Relaxed structures from a DFT study of these cases:
- solid In(acac)3; molecular crystal, 4 formula units per primitive cell, hypothetical packing copied from the Cr analogue
- gaseous In(acac)3; 4 formula units per primitive cell, hypothetical packing copied from the Cr analogue

They can include metastable forms, forms that only their symmetry keeps from distorting, and reference structures, such as a clean host or a free molecule. Many lattices were held, and may come from another functional.

The crystal (InC15H21O6), relaxed in rev-vdW-DF2 with the lattice free:
{"group": "P2_1/c", "cell": {"a": 13.963, "b": 7.478, "c": 16.496, "beta": 100.7}, "sites": [["C", "4e", 0.0428, 0.7167, 0.5912], ["C", "4e", 0.0551, 0.1986, 0.4386], ["C", "4e", 0.0671, 0.0164, 0.421], ["C", "4e", 0.1462, 0.1835, 0.7654], ["C", "4e", 0.1528, 0.5855, 0.94], ["C", "4e", 0.1532, 0.7254, 0.4088], ["C", "4e", 0.1962, 0.236, 0.2008], ["C", "4e", 0.2251, 0.0552, 0.2097], ["C", "4e", 0.2698, 0.5487, 0.6562], ["C", "4e", 0.2944, 0.7414, 0.6767], ["C", "4e", 0.4151, 0.6285, 0.8808], ["C", "4e", 0.4207, 0.1819, 0.9254], ["C", "4e", 0.4439, 0.1164, 0.8447], ["C", "4e", 0.4914, 0.1793, 0.5629], ["C", "4e", 0.4976, 0.2418, 0.9866], ["H", "4e", 0.0023, 0.5529, 0.8888], ["H", "4e", 0.0407, 0.6423, 0.6488], ["H", "4e", 0.0591, 0.618, 0.5461], ["H", "4e", 0.0794, 0.6739, 0.386], ["H", "4e", 0.0932, 0.2221, 0.2833], ["H", "4e", 0.1012, 0.683, 0.1042], ["H", "4e", 0.1097, 0.0581, 0.7426], ["H", "4e", 0.1917, 0.6374, 0.4576], ["H", "4e", 0.1946, 0.721, 0.3579], ["H", "4e", 0.2007, 0.1552, 0.8216], ["H", "4e", 0.2091, 0.5126, 0.7643], ["H", "4e", 0.2564, 0.7054, 0.2241], ["H", "4e", 0.2766, 0.677, 0.1204], ["H", "4e", 0.3632, 0.5669, 0.915], ["H", "4e", 0.3736, 0.7457, 0.1989], ["H", "4e", 0.3802, 0.7492, 0.3519], ["H", "4e", 0.3842, 0.033, 0.812], ["H", "4e", 0.429, 0.7277, 0.527], ["H", "4e", 0.43, 0.5391, 0.8318], ["H", "4e", 0.4507, 0.2323, 0.8045], ["H", "4e", 0.4867, 0.5424, 0.6458], ["In", "4e", 0.2685, 0.2315, 0.5346], ["O", "4e", 0.1217, 0.1948, 0.9754], ["O", "4e", 0.2093, 0.1576, 0.6424], ["O", "4e", 0.2351, 0.5314, 0.9823], ["O", "4e", 0.293, 0.0051, 0.0879], ["O", "4e", 0.3292, 0.1818, 0.9298], ["O", "4e", 0.4128, 0.1477, 0.5912]]}

A free molecule (15 C, 21 H, 1 In and 6 O atoms), relaxed in rev-vdW-DF2:
43
pbc="F F F"
H -3.046 -3.367 -0.103
H 3.853 -0.405 -2.39
H -0.804 3.736 2.5
H -1.516 -3.352 2.941
H -3.103 -3.669 2.166
H -2.817 -2.164 3.101
H -3.109 -1.74 -3.107
H -3.289 -3.37 -2.379
H -1.789 -2.908 -3.249
H 4.009 -2.468 0.316
H 4.497 -2.37 -1.408
H 3.122 -3.404 -0.895
H 1.842 1.879 -3.935
H 3.567 1.518 -3.6
H 2.701 2.804 -2.697
H 1.598 1.861 4.038
H 1.103 3.562 3.756
H 2.481 2.842 2.86
H -2.817 3.806 -0.267
H -2.778 4.267 1.467
H -3.688 2.822 0.917
O -1.003 -1.24 1.441
O -1.133 -1.037 -1.515
O 1.638 -1.385 -0.106
O 1.027 1.137 -1.541
O 0.99 1.082 1.594
O -1.531 1.542 0.103
C -2.323 -2.553 -0.079
C 2.931 -0.302 -1.817
C -0.609 2.85 1.896
C -1.853 -2.171 1.191
C -1.963 -1.999 -1.321
C 2.663 -1.315 -0.878
C 2.143 0.828 -2.098
C 0.575 2.146 2.183
C -1.569 2.536 0.916
C -2.366 -2.894 2.412
C -2.586 -2.552 -2.579
C 3.644 -2.45 -0.722
C 2.609 1.805 -3.149
C 1.481 2.65 3.279
C -2.779 3.424 0.764
In -0.003 0.018 -0.005

A free molecule (15 C, 21 H, 1 In and 6 O atoms), relaxed in rev-vdW-DF2:
43
pbc="F F F"
H -3.148 -3.415 -0.101
H 3.931 -0.271 -2.176
H -0.655 3.824 2.281
H -1.569 -3.462 2.922
H -3.171 -3.749 2.165
H -2.852 -2.258 3.112
H -3.234 -1.749 -3.076
H -3.413 -3.392 -2.377
H -1.925 -2.923 -3.265
H 3.981 -2.43 0.448
H 4.588 -2.25 -1.23
H 3.233 -3.366 -0.854
H 1.913 1.946 -3.82
H 3.625 1.662 -3.366
H 2.629 2.874 -2.495
H 1.67 1.94 3.935
H 1.26 3.638 3.523
H 2.575 2.771 2.662
H -2.733 3.784 -0.408
H -2.652 4.35 1.292
H -3.642 2.922 0.84
O -1.042 -1.346 1.438
O -1.213 -1.101 -1.51
O 1.589 -1.457 -0.128
O 0.959 1.081 -1.524
O 0.954 0.994 1.585
O -1.585 1.461 0.128
C -2.41 -2.614 -0.077
C 2.961 -0.239 -1.68
C -0.529 2.876 1.758
C -1.913 -2.257 1.19
C -2.058 -2.05 -1.318
C 2.669 -1.302 -0.806
C 2.132 0.854 -1.995
C 0.618 2.129 2.084
C -1.539 2.528 0.842
C -2.42 -2.987 2.409
C -2.708 -2.575 -2.574
C 3.692 -2.395 -0.614
C 2.623 1.886 -2.981
C 1.577 2.67 3.116
C -2.705 3.466 0.645
In -0.064 -0.069 -0.002
